Relaxed surfaces of Ag3NSeO3 (R3c)

Miller indices refer to the conventional cell with roughly a = 8.5 Å, c = 11.4 Å. A slab's termination, or an adsorbate's site, needn't be the most stable one. Unless it was free, the lattice is the bulk crystal's, which may come from another functional.

A (0001) slab (18 Ag, 6 N, 18 O and 6 Se atoms), relaxed in r2SCAN with the first 18 atoms held:
48
Lattice="8.4563 0 0 -4.2281 7.3234 0 0 0 26.1747" pbc="T T F"
Se 0 4.882 11.057
N 0 0 11.26
O -0.263 3.353 11.694
O 1.456 5.419 11.694
O -1.192 5.874 11.694
Ag 3.638 0.526 12.402
Ag 6.182 2.888 12.402
Ag 2.865 3.909 12.402
Se 0 0 12.986
N 4.228 2.441 13.189
O 7.001 0.537 13.623
O 1.192 0.992 13.623
O 4.491 5.795 13.623
Ag 0.59 2.967 14.331
Ag -1.953 5.329 14.331
Ag 1.364 6.351 14.331
Se 4.228 2.441 14.915
N 0 4.882 15.117
Se 0 0 7.231
O 1.454 0.498 7.974
O 7.298 1.01 7.974
O 3.932 5.815 7.974
Ag -0.591 2.903 8.732
Ag 2.01 5.36 8.732
Ag -1.419 6.384 8.732
Se 4.228 2.441 9.07
N 0 4.882 9.327
O 4.451 0.926 9.837
O 2.804 3.005 9.837
O 5.429 3.392 9.837
Ag 6.504 0.499 10.439
Ag 1.408 1.441 10.439
Ag 4.772 5.383 10.439
O 3.801 0.939 15.535
O 5.742 2.823 15.535
O 3.141 3.562 15.535
Ag 1.824 0.491 16.336
Ag 7.119 1.335 16.336
Ag 3.741 5.498 16.336
Se 0 4.882 16.865
N 0 0 17.017
O 0.316 3.358 17.479
O -1.478 5.37 17.479
O 1.162 5.918 17.479
Ag 4.834 0.629 17.962
Ag 2.356 2.822 17.962
Ag 5.494 3.872 17.962
N 4.228 2.441 18.568

A (11-20) slab (18 Ag, 6 N, 18 O and 6 Se atoms), relaxed in r2SCAN:
48
Lattice="6.2222 0 0 0.9517 9.08 0 0 0 26.7631" pbc="T T F"
Ag 0.68 3.741 7.827
O 3.12 6.768 7.769
O 5.736 1.818 7.891
Ag 5.181 7.909 8.377
Ag 1.475 1.182 8.731
O 3.932 3.583 8.881
Se 4.591 2.096 9.132
Se 2.181 6.614 9.11
N 3.493 0.783 9.187
N 1.048 5.32 9.178
O 1.288 8.052 9.305
Ag 5.239 5.633 9.925
O 3.224 6.539 10.437
O 5.531 2.178 10.539
Ag 1.772 3.776 10.546
Ag 4.42 8.928 11.146
Ag 1.299 8.858 11.38
O 2.417 2.203 11.921
Ag 4.828 3.618 12.042
O 6.38 6.448 12.204
Ag 2.154 5.759 12.792
O 4.371 7.984 13.12
N 0.562 0.63 13.368
Se 1.607 2.007 13.376
N 4.149 5.17 13.395
Se 5.194 6.547 13.387
O 0.784 3.444 13.643
Ag 4.79 1.219 13.971
O 2.793 1.908 14.559
Ag 2.193 8.158 14.721
O 6.004 6.743 14.842
Ag 3.934 4.318 15.383
Ag 0.833 4.388 15.617
O 2.896 6.718 16.224
Ag 5.359 8.316 16.217
O 5.859 1.999 16.326
Ag 1.652 1.093 16.838
O 3.923 3.512 17.458
N 3.683 0.78 17.585
N 0.858 5.323 17.576
Se 1.956 6.636 17.631
Se 4.816 2.074 17.653
O 1.297 8.123 17.883
Ag 5.062 5.722 18.032
Ag 1.594 3.369 18.386
O 3.101 6.358 18.872
Ag 4.267 8.281 18.936
O 5.755 2.228 18.994

A (0001) slab (36 Ag, 12 N, 36 O and 12 Se atoms), relaxed in r2SCAN with the first 38 atoms held:
96
Lattice="8.4563 0 0 0 14.6467 0 0 0 25.972" pbc="T T F"
Ag 7.866 2.967 11.057
Ag 1.953 5.329 11.057
Ag 7.093 6.351 11.057
Ag 3.638 10.291 11.057
Ag 6.182 12.652 11.057
Ag 2.865 13.674 11.057
Se 4.228 2.441 11.641
Se 0 9.764 11.641
N 0 4.882 11.844
N 4.228 12.206 11.844
O 4.491 0.912 12.278
O 2.773 2.978 12.278
O 5.421 3.433 12.278
O 0.263 8.236 12.278
O 7.001 10.301 12.278
O 1.192 10.757 12.278
Ag 6.503 0.447 12.986
Ag 1.364 1.468 12.986
Ag 4.818 5.408 12.986
Ag 2.275 7.77 12.986
Ag 5.592 8.792 12.986
Ag 0.59 12.732 12.986
Se 0 4.882 13.57
Se 4.228 12.206 13.57
N 0 0 13.773
N 4.228 7.323 13.773
O 8.193 3.353 14.207
O 1.456 5.419 14.207
O 7.264 5.874 14.207
O 3.965 10.677 14.207
O 5.684 12.742 14.207
O 3.036 13.198 14.207
Ag 3.638 0.526 14.915
Ag 6.182 2.888 14.915
Ag 2.865 3.909 14.915
Ag 7.866 7.849 14.915
Ag 1.953 10.211 14.915
Ag 7.093 11.233 14.915
Se 4.356 12.098 7.428
Se 7.868 4.474 7.697
O 0.67 3.362 7.806
O 0.275 5.994 7.767
Ag 2.371 5.91 8.04
Ag 7.604 12.511 7.991
Ag 2.424 0.157 8.054
O 2.823 12.477 8.08
O 5.35 13.355 8.065
N 0.221 14.453 8.144
N 4.4 6.442 8.242
O 4.786 10.733 8.319
Ag 2.266 2.9 9.094
Ag 4.682 4.393 9.066
Ag 0.23 7.713 9.08
Ag 1.467 11.161 9.104
Ag 4.9 0.487 9.179
O 7.079 4.416 9.183
Ag 6.614 10.23 9.158
Se 4.313 7.33 9.705
Se 0.019 0.008 9.804
O 3.221 8.597 9.778
N 4.228 2.397 9.91
N 0.075 9.719 9.901
O 5.807 7.955 10.192
O 7.208 1.008 10.3
O 1.404 0.62 10.583
O 8.197 13.183 10.626
O 3.885 6.303 10.996
Se 4.126 7.194 15.503
Se 0.153 14.526 15.505
N 8.444 9.744 15.695
N 4.246 2.461 15.751
O 4.567 5.631 15.885
O 0.333 12.965 15.987
O 1.381 0.82 16.117
O 2.564 7.434 16.058
O 7.219 0.502 16.243
O 5.077 8.253 16.332
Ag 5.604 13.78 16.656
Ag 6.47 5.185 16.789
Ag 0.669 6.434 17.196
Ag 7.461 2.551 17.413
Ag 1.536 3.414 17.44
N 8.334 4.54 17.36
Ag 2.285 11.828 17.425
Se 4.408 2.558 17.533
Ag 3.184 9.293 17.476
Se 8.347 9.711 17.455
N 4.114 12.649 17.53
Ag 5.369 11.047 17.602
Ag 2.977 14.459 17.639
O 6.802 9.517 18.013
O 5.552 1.498 18.088
O 4.669 4.058 18.11
O 0.851 8.476 18.053
O 0.446 11.113 18.141
O 2.951 2.011 18.205

A (10-14) slab (24 Ag, 8 N, 24 O and 8 Se atoms), relaxed in r2SCAN with the first 26 atoms held:
64
Lattice="8.4563 0 0 0 10.4988 0 0 0 25.1626" pbc="T T F"
Ag 1.953 3.847 10.758
Ag 6.503 9.097 10.758
O 5.684 1.233 11.03
O 2.773 6.483 11.03
Ag 7.093 2.897 11.134
Ag 1.364 8.147 11.134
O 3.036 0.81 11.197
O 5.421 6.059 11.197
N 0 4.552 11.326
N 0 9.801 11.326
Ag 4.818 4.482 12.581
Ag 3.638 9.732 12.581
Se 0 5.186 12.931
Se 0 10.435 12.931
O 0.263 1.592 12.962
O 8.193 6.842 12.962
Ag 2.275 2.286 13.449
Ag 6.182 7.535 13.449
O 1.456 4.921 13.721
O 7.001 10.17 13.721
Ag 5.592 1.335 13.824
Ag 2.865 6.585 13.824
O 7.264 4.497 13.888
O 1.192 9.746 13.888
N 4.228 2.99 14.016
N 4.228 8.239 14.016
Se 0.033 8.466 7.377
Se 0.085 3.129 7.543
O 8.123 10.119 7.577
O 0.341 4.813 7.695
Ag 5.143 8.285 7.85
Ag 6.212 0.311 8.16
Ag 2.29 5.511 8.202
O 6.997 2.915 8.263
O 1.462 8.27 8.292
O 7.346 7.691 8.396
Ag 2.844 9.855 8.448
Ag 5.656 4.56 8.546
N 4.242 0.907 8.6
N 4.279 6.242 8.617
O 1.133 2.511 8.732
Ag 7.966 6.054 9.776
Ag 0.525 0.821 9.889
Se 4.229 1.491 10.213
O 3.982 3.148 10.276
Se 4.229 6.757 10.262
O 4.467 8.419 10.402
Ag 0.199 8.012 15.063
Ag 7.851 2.978 15.342
O 3.996 0.053 15.608
Se 4.443 8.94 15.625
Se 4.339 3.597 15.669
O 4.535 5.267 15.682
Ag 2.011 0.82 15.945
Ag 6.574 5.922 16.143
O 6.048 8.878 16.084
Ag 7.33 0.06 16.292
Ag 1.303 4.718 16.333
N 0.211 1.53 16.455
O 5.603 2.913 16.454
O 2.892 3.256 16.459
N 0.086 6.38 16.527
Ag 1.885 7.278 16.942
O 3.72 8.214 16.937

A (10-11) slab (12 Ag, 4 N, 12 O and 4 Se atoms), relaxed in r2SCAN with the first 12 atoms held:
32
Lattice="6.2222 0 0 -0.4758 6.2039 0 0 0 25.8275" pbc="T T F"
Ag 4.425 5.569 11.157
Se 3.694 2.342 11.26
Ag 1.314 5.35 11.393
O 4.499 3.58 12.054
O 2.878 1.472 12.439
O 5.989 0.574 13.403
Ag 0.512 2.626 13.388
N 1.177 4.673 13.431
Ag 3.167 4.688 14.252
Se 0.107 5.664 14.354
Ag 3.624 1.603 14.487
O 5.156 4.767 15.148
O 0.296 0.168 7.156
N 1.586 4.164 7.174
Ag 1.073 2.14 7.357
Ag 3.509 4.227 8.02
Se 0.525 5.162 8.077
Ag 3.704 1.011 8.363
O 5.479 4.322 8.801
O 1.308 6.022 9.318
N 4.755 1.357 10.312
Ag 0.519 2.17 10.343
O 2.514 3.052 10.297
O 1.422 0.309 15.507
Ag -0.063 2.774 16.433
O 1.979 3.524 16.443
N 4.23 1.834 16.547
Ag 3.837 6.063 17.287
Se 3.12 2.839 17.471
Ag 0.863 0.483 17.721
O 3.938 4.118 18.162
O 2.346 1.961 18.636
